Relaxed surfaces of Mg4CuLi3Na12Mo12O48 (R-3)

Miller indices refer to the conventional cell with roughly a = 18.0 Å, c = 11.0 Å. A slab's termination, or an adsorbate's site, needn't be the most stable one. Unless it was free, the lattice is the bulk crystal's, which may come from another functional.

A (02-21) slab (2 Cu, 6 Li, 8 Mg, 24 Mo, 24 Na and 96 O atoms), relaxed in r2SCAN with the first 68 atoms held:
160
Lattice="12.7449 0 0 -0.003 12.7449 0 0 0 28.2806" pbc="T T F"
Mo 3.182 6.38 11.618
Mo 9.556 12.741 11.618
Na 9.56 6.38 11.687
Na 3.187 12.729 11.687
O 5.723 0.476 11.978
O 12.096 5.9 11.98
O 7.014 6.851 11.979
O 0.644 12.269 11.978
O 7.594 2.641 12.569
O 1.228 3.733 12.58
O 5.143 9.005 12.574
O 11.524 10.107 12.573
O 10.223 1.217 12.689
O 3.842 5.143 12.691
O 2.515 7.595 12.693
O 8.892 11.518 12.685
Mo 6.379 1.565 13.235
Na 12.728 1.634 13.242
Cu 3.185 3.185 13.238
Li 9.557 3.185 13.238
Na 6.386 4.737 13.234
Mo 12.735 4.806 13.24
Mo 6.367 7.938 13.239
Na 0.005 8.007 13.241
Li 3.183 9.558 13.238
Li 9.556 9.558 13.238
Na 6.361 11.108 13.234
Mo 0 11.177 13.237
O 2.527 1.228 13.785
O 8.891 5.154 13.787
O 10.22 7.598 13.791
O 3.851 11.521 13.782
O 5.142 2.638 13.896
O 11.52 3.73 13.907
O 7.587 9.009 13.903
O 1.223 10.111 13.902
O 7.018 0.471 14.496
O 0.646 5.895 14.498
O 5.722 6.847 14.497
O 12.097 12.265 14.497
Na 3.18 6.387 14.789
Na 9.551 12.736 14.788
Mo 9.555 6.375 14.857
Mo 3.185 12.736 14.858
O 9.004 2.521 15.198
O 2.637 3.843 15.195
O 3.732 8.892 15.206
O 10.1 10.226 15.201
O 0.474 1.925 15.776
O 6.845 4.444 15.776
O 12.269 8.3 15.778
O 5.89 10.816 15.78
O 4.445 0.647 15.948
O 10.815 5.727 15.945
O 8.296 7.019 15.949
O 1.924 12.097 15.952
Mo 1.564 3.182 16.432
Na 4.735 3.181 16.44
Mo 7.937 3.186 16.421
Na 11.107 3.181 16.416
Mg 6.369 6.371 16.424
Mg 12.742 6.371 16.424
Na 1.632 9.561 16.432
Mo 4.802 9.556 16.427
Na 8.004 9.561 16.408
Mo 11.175 9.56 16.416
Mg 6.368 12.743 16.424
Mg 12.74 12.743 16.424
O 2.849 12.426 7.049
O 9.215 6.728 7.065
O 3.782 2.108 8.229
O 10.173 4.29 8.188
Na 3.282 6.554 8.426
Na 9.655 12.564 8.424
Mo 3.259 0.454 8.508
Mo 9.626 5.926 8.507
O 10.804 1.758 8.63
O 4.444 4.628 8.662
O 2.494 8.791 8.678
O 8.862 10.33 8.684
O 6.191 2.083 9.399
O 12.573 4.295 9.378
O 10.91 6.834 9.432
O 6.752 8.308 9.373
O 0.376 10.805 9.371
O 4.547 12.285 9.415
O 1.839 0.581 9.619
O 8.202 5.769 9.613
Mo 11.347 3.008 9.749
Mo 4.97 3.37 9.779
Mo 1.478 9.508 9.909
Mo 7.849 9.608 9.915
Mg 6.309 0.174 10.116
Mg 12.678 6.196 10.113
Na 11.052 9.491 10.149
Na 4.68 9.614 10.145
Na 1.662 3.121 10.213
Na 8.033 3.248 10.224
Mg 6.404 6.379 10.151
Mg 0.032 12.731 10.152
O 8.309 0.583 10.48
O 1.935 5.788 10.477
O 4.459 7.03 10.539
O 0.403 8.218 10.539
O 6.769 10.894 10.547
O 10.831 12.09 10.538
O 12.399 1.924 10.748
O 6.025 4.446 10.78
O 10.146 3.589 10.915
O 3.764 2.798 10.96
O 8.949 8.983 11.147
O 2.577 10.13 11.144
O 10.813 0.659 16.893
O 4.433 5.72 16.907
O 1.917 7.044 16.912
O 8.287 12.066 16.903
O 6.844 1.935 17.066
O 0.47 4.436 17.069
O 5.9 8.315 17.078
O 12.268 10.805 17.089
O 2.693 2.512 17.616
O 9.054 3.857 17.61
O 10.062 8.851 17.586
O 3.677 10.223 17.617
Na 3.159 0.021 17.981
Mo 9.551 0.001 17.981
Mo 3.175 6.379 17.993
Na 9.522 6.416 18
O 0.652 0.473 18.341
O 7.01 5.903 18.343
O 12.085 6.825 18.354
O 5.745 12.245 18.357
O 8.883 1.249 19.009
O 2.509 5.126 19.011
O 3.835 7.634 19.014
O 10.198 11.484 19.001
O 11.598 2.715 19.28
O 5.22 3.653 19.272
Li 9.555 3.002 19.403
Li 3.179 3.366 19.408
O 1.056 9.083 19.351
Li 3.159 9.38 19.422
O 7.545 10.016 19.396
Cu 9.39 9.6 19.61
Mo 0.161 1.562 19.708
Na 6.719 1.631 19.687
Na 0.326 4.75 19.678
Mo 6.528 4.806 19.705
Mo 12.488 7.922 19.734
Na 6.026 7.977 19.713
Na 12.369 11.136 19.65
Mo 6.201 11.189 19.754
O 1.534 2.548 20.221
O 7.901 3.821 20.214
O 11.059 8.886 20.214
O 4.821 10.196 20.224
O 12.411 0.457 20.938
O 6.03 5.9 20.945
O 0.218 6.828 20.979
O 6.618 12.318 20.986

A (11-20) slab (2 Cu, 6 Li, 8 Mg, 24 Mo, 24 Na and 96 O atoms), relaxed in r2SCAN with the first 102 atoms held:
160
Lattice="11.0383 0 0 -3.6771 10.4041 0 0 0 34.7463" pbc="T T F"
O 2.667 3.559 11.803
O 3.693 0.621 11.927
O 6.585 1.643 11.861
O 5.441 4.539 11.913
O 9.277 0.451 12.034
O -0.001 4.718 12.013
Mo 0.938 3.24 12.119
Na 0.886 7.159 12.109
Mo 8.301 1.945 12.153
Na 4.588 8.467 12.176
O 3.217 6.323 12.707
O 2.276 9.291 12.78
O -2.664 10.266 12.83
O 8.132 5.28 12.864
Na 4.569 2.571 13.276
Mo 6.426 5.179 13.259
Na 8.262 7.764 13.259
Mo -0.936 10.384 13.269
O 0.645 2.633 13.738
O 5.956 6.823 13.653
O -0.461 8.713 13.695
O 8.573 2.534 13.817
Na 10.141 0.625 14.416
Na -0.892 4.528 14.364
Mo 2.748 5.865 14.369
Mo 2.752 9.764 14.413
O 1.019 6.296 14.491
O 4.459 9.373 14.512
O 3.045 1.082 14.6
O 6.152 4.041 14.608
O 6.147 1.099 14.72
O 3.044 4.16 14.657
O -1.758 6.685 15.392
O 7.355 8.906 15.437
Li 1.84 2.601 15.515
Mg 7.359 2.601 15.515
Mg 0.002 7.803 15.515
Li 5.521 7.803 15.515
O 3.686 6.7 15.594
O 1.762 8.921 15.639
O 8.571 4.103 16.311
O 0.636 1.042 16.374
O 8.567 1.161 16.423
O 0.635 4.12 16.431
O 6.582 6.234 16.519
O -1.015 9.311 16.54
Na 4.578 4.577 16.614
Mo 8.29 5.842 16.617
Na 4.572 0.674 16.667
Mo -2.744 9.741 16.661
O 6.145 2.668 17.213
O 3.036 2.569 17.292
O 0.464 6.893 17.336
O 5.085 8.783 17.378
Mo 8.293 0.023 17.772
Na -0.888 2.631 17.755
Mo 0.94 5.222 17.761
Na 2.779 7.843 17.772
O 2.668 5.34 18.201
O 2.91 10.327 18.167
O 8.766 6.315 18.251
O -3.213 9.283 18.323
Mo 2.742 1.962 18.912
Mo 6.418 3.257 18.878
Na 6.453 7.139 18.854
Na -0.882 8.447 18.922
O 3.682 0.484 19.018
O 5.442 4.751 18.997
O 9.278 0.663 19.117
O -0.013 4.581 19.103
O 1.013 1.643 19.228
O 8.133 3.559 19.17
O 4.146 7.233 19.905
O 1.409 8.306 19.934
Mg 0 0 20.022
Li 5.519 0 20.022
Cu -1.839 5.202 20.022
Mg 3.681 5.202 20.022
O 5.953 2.098 20.11
O 3.215 3.171 20.139
O 6.348 8.761 20.816
O 7.374 5.823 20.941
O -0.772 6.845 20.874
O -1.916 9.741 20.926
O 1.919 5.653 21.047
O 3.679 9.92 21.026
Na 8.243 1.957 21.122
Mo 4.619 8.442 21.132
Na 0.908 3.265 21.189
Mo 0.943 7.147 21.166
O 10.574 1.121 21.721
O -1.405 4.089 21.793
O 4.693 5.064 21.843
O 4.451 0.078 21.877
Na 4.582 2.562 22.272
Mo 6.421 5.182 22.282
Na 8.249 7.774 22.289
Mo -0.931 10.381 22.272
O 2.276 1.621 22.666
O 6.897 3.511 22.708
O 1.216 7.737 22.831
O 4.325 7.835 22.751
O 1.844 6.037 7.348
O 4.04 9.579 7.443
Na 8.899 5.944 7.846
O 6.696 7.6 8.156
O -1.083 7.822 8.196
Na 2.692 7.916 8.591
O 7.538 1.783 8.711
O 2.312 3.532 8.702
O -0.367 4.689 8.664
Mo 1.393 5.034 8.678
Mo 8.097 0.104 8.848
Na 10.032 2.562 9.099
O 9.858 0.238 9.195
Mo 6.449 6.997 9.733
Mo -0.878 8.538 9.756
Na 2.636 1.631 9.909
O 7.578 5.615 9.852
O 4.75 6.431 9.92
O 0.82 9.066 9.907
O -1.976 9.943 9.949
Na 6.682 3.463 9.982
O 1.928 5.956 10.147
O 3.609 9.635 10.191
O 0.461 2.014 10.916
Mg 7.288 10.306 10.883
O 8.801 3.167 11
O -1.21 7.324 11.019
O 6.766 8.264 10.98
Li -1.79 5.314 11.112
Mg 3.592 5.272 11.083
Cu 1.885 10.338 11.076
Na 2.935 5.704 23.345
Na 2.714 9.798 23.285
Mo 10.111 0.655 23.408
Mo -0.948 4.54 23.469
O 8.383 1.061 23.612
O 0.761 4.151 23.608
O 6.764 6.316 23.558
O -1.295 9.251 23.625
O -1.119 6.303 23.849
O 6.678 9.349 23.759
O 3.652 3.67 24.295
Li 5.461 7.469 24.321
Mg -0.048 7.871 24.307
Li 2.061 2.586 24.466
Mg 7.279 2.633 24.509
O 5.802 1.19 24.64
O 0.093 1.467 24.562
O 9.104 3.606 24.572
O 4.406 6.218 25.245
O 0.919 9.059 25.467
Na -2.462 10.157 25.534
O 3.009 1.072 25.606
O 6.243 3.889 25.606
Mo 4.552 4.475 25.638
Mo 4.649 0.438 25.827
O 3.794 4.129 27.124
O 5.178 0.684 27.416

A (10-11) slab (2 Cu, 6 Li, 8 Mg, 24 Mo, 24 Na and 96 O atoms), relaxed in r2SCAN with the first 102 atoms held:
160
Lattice="11.0383 0 0 -3.6806 10.4066 0 0 0 34.7459" pbc="T T F"
O 6.152 2.669 11.918
O 3.044 2.567 11.997
O 0.465 6.892 12.035
O 5.085 8.784 12.066
Mo 8.29 0.028 12.474
Na -0.892 2.637 12.462
Mo 0.938 5.225 12.468
Na 2.773 7.849 12.478
O 2.667 5.339 12.902
O 8.766 6.33 12.95
O 2.902 10.325 12.862
O -3.216 9.287 13.024
Mo 2.748 1.964 13.617
Mo 6.426 3.268 13.578
Na 6.475 7.136 13.578
Na -0.901 8.435 13.629
O 3.686 0.486 13.728
O 5.441 4.754 13.696
O 9.28 0.668 13.816
O -0.001 4.578 13.801
O 1.019 1.643 13.929
O 8.132 3.56 13.862
O 4.144 7.237 14.601
O 1.405 8.306 14.64
Mg 0.002 0.002 14.723
Li 5.521 0.002 14.723
Li -1.839 5.206 14.723
Mg 3.681 5.206 14.723
O 5.956 2.105 14.805
O 3.217 3.174 14.845
O 6.342 8.768 15.516
O 7.362 5.833 15.644
O -0.771 6.851 15.583
O -1.919 9.744 15.629
O 1.92 5.658 15.749
O 3.675 9.925 15.717
Na 8.262 1.976 15.816
Mo 4.613 8.448 15.828
Na 0.886 3.275 15.868
Mo 0.935 7.143 15.867
O 10.578 1.124 16.421
O -1.405 4.081 16.496
O 4.694 5.072 16.543
O 4.459 0.087 16.583
Na 4.588 2.562 16.967
Mo 6.423 5.186 16.977
Na 8.253 7.775 16.983
Mo -0.929 10.383 16.972
O 2.276 1.628 17.379
O 6.896 3.52 17.41
O 4.317 7.845 17.448
O 1.21 7.742 17.527
Mo 10.102 0.658 18.081
Mo -0.94 4.568 18.116
Na 2.792 5.854 18.134
Na 2.783 9.748 18.066
O 8.374 1.097 18.199
O 0.776 4.165 18.231
O 6.716 6.286 18.312
O -1.21 9.248 18.325
O -1.212 6.305 18.437
O 6.726 9.361 18.37
O 5.6 1.492 19.106
O 3.668 3.711 19.15
Cu 1.842 2.605 19.228
Mg 7.361 2.605 19.228
Mg 0.002 7.809 19.228
Li 5.521 7.809 19.228
O 0.016 1.499 19.307
O 9.122 3.719 19.35
O 1.216 9.312 20.019
O 4.316 6.257 20.086
O 1.214 6.369 20.131
O 4.325 9.332 20.145
O 2.908 1.046 20.225
Mo 4.624 0.642 20.341
O 6.348 4.114 20.258
Na -2.789 9.763 20.322
Mo 4.62 4.553 20.375
Na 8.259 5.869 20.39
O -1.206 7.875 20.929
O 7.826 1.691 21.046
O 6.725 7.773 21.008
O 1.408 3.583 21.077
Mo 8.299 0.024 21.479
Na -0.904 2.648 21.489
Mo 0.932 5.234 21.485
Na 2.789 7.842 21.473
O 10.028 0.139 21.913
O -0.775 5.124 21.873
O 5.089 1.13 21.961
O 4.145 4.086 22.035
Na 2.798 1.936 22.589
Na 6.46 3.234 22.64
Mo 6.429 7.169 22.628
Mo -0.931 8.474 22.589
O 7.367 5.692 22.739
O -1.916 9.959 22.707
O 1.923 5.874 22.827
O 3.679 9.784 22.812
O 4.699 6.849 22.94
O 0.774 8.766 22.873
O 2.077 9.757 7.338
O 3.484 6.18 7.5
Mo 2.673 9.99 8.905
O 4.331 9.363 9.043
Mo 2.84 5.911 9.051
Na 9.818 0.258 9.199
O 1.161 6.511 9.168
O 6.404 1.36 9.299
O 2.975 4.183 9.501
O 1.572 9.203 10.126
O -1.733 6.77 10.165
Mg 0.083 7.765 10.233
O 7.186 8.877 10.191
O 3.836 6.745 10.33
Cu 5.455 7.851 10.264
Mg 7.425 2.522 10.445
Li 1.914 2.933 10.424
O 0.659 1.016 10.942
O 8.526 4.069 10.921
O 8.67 1.139 11.097
O 6.62 6.19 11.133
O -1.056 9.315 11.105
O 0.615 4.089 11.19
Mo 8.342 5.832 11.291
Mo -2.781 9.719 11.32
Na 4.449 4.704 11.381
Na 4.67 0.608 11.468
Li 5.41 0.228 23.636
Li 9.163 5.101 23.615
O 8.607 3.11 23.69
Mg 3.77 5.142 23.659
O -1.434 7.249 23.738
O 0.598 2.158 23.753
O 6.901 8.401 23.829
Mg 0.072 0.113 23.856
O 3.742 0.831 24.539
O 5.431 4.48 24.608
O 9.326 0.488 24.776
O 6.541 1.42 24.753
O 2.61 3.989 24.827
Na 0.685 6.953 24.751
Na 4.741 8.795 24.827
Mo 8.235 1.903 24.948
O -0.215 4.806 24.891
Mo 0.912 3.421 25.006
O -2.496 10.179 25.536
Na -2.669 7.864 25.636
Mo -0.733 10.348 25.867
O -0.12 8.688 25.984
Na 4.669 2.53 26.123
Mo 5.958 5.404 26.079
O 7.718 5.75 26.101
O 5.038 6.905 26.051
O 8.417 2.615 26.514
O 0.659 2.809 26.578
Na -1.55 4.476 26.894
O 3.318 0.859 27.282
O 5.501 4.401 27.406

A (01-12) slab (2 Cu, 6 Li, 8 Mg, 24 Mo, 24 Na and 96 O atoms), relaxed in r2SCAN with the first 72 atoms held:
160
Lattice="11.0383 0 0 0 18.0261 0 0 0 27.3741" pbc="T T F"
O 0.006 13.441 11.509
O 5.6 13.643 11.494
O 2.276 15.382 11.632
O 1.013 0.794 11.654
O 6.585 8.161 11.654
O 7.822 11.699 11.702
Na 2.773 10.181 11.948
Mo 2.742 1.11 11.973
Mo 8.301 7.869 11.956
O 0.465 9.13 12.042
Na 8.243 16.926 11.968
O 5.953 17.938 12.109
O 8.573 6.204 12.546
Na 10.15 2.267 12.642
O 3.036 2.729 12.58
Li 1.84 4.507 12.612
Mg 7.359 4.507 12.612
O 0.645 6.284 12.644
Na 4.569 6.746 12.583
Li 1.84 13.52 12.612
Mg 7.359 13.52 12.612
Na 4.582 15.776 12.573
O 6.145 2.809 12.679
Na 10.137 11.263 12.652
O 8.766 9.101 13.115
O 3.215 17.909 13.182
Mo 6.418 1.144 13.268
Mo 0.938 7.903 13.251
Na 6.475 10.113 13.256
Na 0.908 16.859 13.276
O 6.897 15.34 13.522
O 8.133 0.852 13.57
O 2.667 8.219 13.57
O 1.405 11.657 13.592
O 9.119 13.396 13.73
O 3.675 13.598 13.715
O 0.635 3.591 14.131
O 8.571 3.711 14.114
O 6.152 5.414 14.052
O 4.144 10.712 14.092
O 6.342 12.495 14.12
O 9.634 16.255 14.1
O 3.044 5.365 14.171
O 0.779 14.523 14.181
Na 10.147 5.658 14.539
Mo 4.613 12.374 14.55
O 11.025 0.919 14.592
Na 4.578 3.408 14.588
O 5.441 8.109 14.55
Mo 10.11 14.622 14.573
O 11.037 8.009 14.729
O 5.442 1.025 14.762
O 10.267 10.868 15.136
O 4.693 16.205 15.075
Mg 3.681 0 15.213
Cu 9.2 0 15.213
Mo 0.94 2.261 15.233
Mo 6.426 6.763 15.19
Mg 3.681 9.013 15.213
Li 9.2 9.013 15.213
Mo 0.935 11.263 15.236
Mo 6.421 15.766 15.193
O 8.132 7.158 15.291
O 2.668 1.821 15.351
O 7.362 10.017 15.698
O 1.919 17.001 15.664
Na 2.783 14.618 15.838
O 7.374 17.107 15.834
Mo 8.29 3.405 15.853
Mo 2.748 5.653 15.876
O 1.92 9.918 15.876
Na 8.253 12.368 15.887
Li 9.163 4.367 7.96
O 3.202 6.639 8.207
Na 2.633 1.011 8.395
O 8.647 2.607 8.381
O 11.006 4.471 8.408
O 5.672 4.53 8.507
O 0.386 1.603 8.983
O 2.564 3.296 9.008
O 4.913 12.537 9.02
O 8.047 12.671 9.01
O 2.502 14.4 8.962
O 10.377 14.537 9.032
O 8.277 5.582 9.054
O 5.93 7.337 9.057
O 1.699 17.114 9.334
Mo 0.853 3.293 9.367
Mo 6.536 5.72 9.41
O 7.236 10.015 9.448
Na 6.507 14.346 9.374
Na 1.068 12.704 9.473
O 0.947 7.54 9.692
O 6.489 1.459 9.815
Mo 2.718 7.104 9.76
Mo 8.155 1.986 9.922
Cu 5.546 9.053 10.004
O 10.079 10.796 9.973
Mo 8.291 11.282 9.997
Mo 2.74 15.784 9.958
O 4.477 16.239 9.951
Mg 0.026 18.004 10.097
Mg 10.833 9.001 10.154
Li 5.303 0.022 10.284
Na 4.372 3.759 10.338
Na 10.273 5.822 10.288
O 3.599 8.569 10.344
O 9.15 0.55 10.412
O 3.655 0.956 10.489
O 9.229 8.004 10.456
Mo 4.595 12.348 10.7
Mo 10.087 14.705 10.714
O 3.039 5.794 10.94
O 0.561 3.702 11.07
O 2.838 12.367 11.053
O 8.327 14.655 11.13
O 8.409 3.218 11.197
O 6.189 5.295 11.151
O 5.111 10.734 11.234
O 10.585 16.354 11.217
O 6.596 3.358 16.208
O 8.846 1.802 16.275
O 4.299 12.653 16.269
O 9.774 14.28 16.325
O 6.776 14.428 16.282
O 0.979 5.72 16.408
O 3.256 7.308 16.377
O 1.316 12.615 16.358
O 3.473 4.36 16.781
O 9.174 4.694 16.847
O 5.991 6.378 16.841
O 10.255 17.176 16.823
Na 6.509 0.947 16.882
Na 0.926 8.133 16.877
O 4.654 9.776 16.888
O 0.571 2.705 16.957
O 4.283 0.098 17.227
Mo 6.403 10.155 17.179
Mo 0.923 16.873 17.17
Mg 10.98 4.433 17.323
Li 5.504 13.61 17.484
O 9.925 8.99 17.607
Mg 0.059 13.521 17.565
Na 8.328 7.303 17.659
Na 2.956 11.173 17.659
Na 8.388 16.059 17.652
Na 2.834 1.787 17.796
O 6.595 11.788 17.79
O 1.056 15.189 17.813
O 4.447 15.198 17.963
Na 4.75 7.72 18.11
O 1.46 0.028 18.305
O 6.86 8.922 18.343
O 10.298 11.929 18.323
Mo 4.814 16.869 18.469
O 6.57 17.082 18.576
O 1.321 9.905 18.716
Mo 10.61 10.188 18.773
O 4.109 17.24 19.982
O 10.028 9.843 20.339
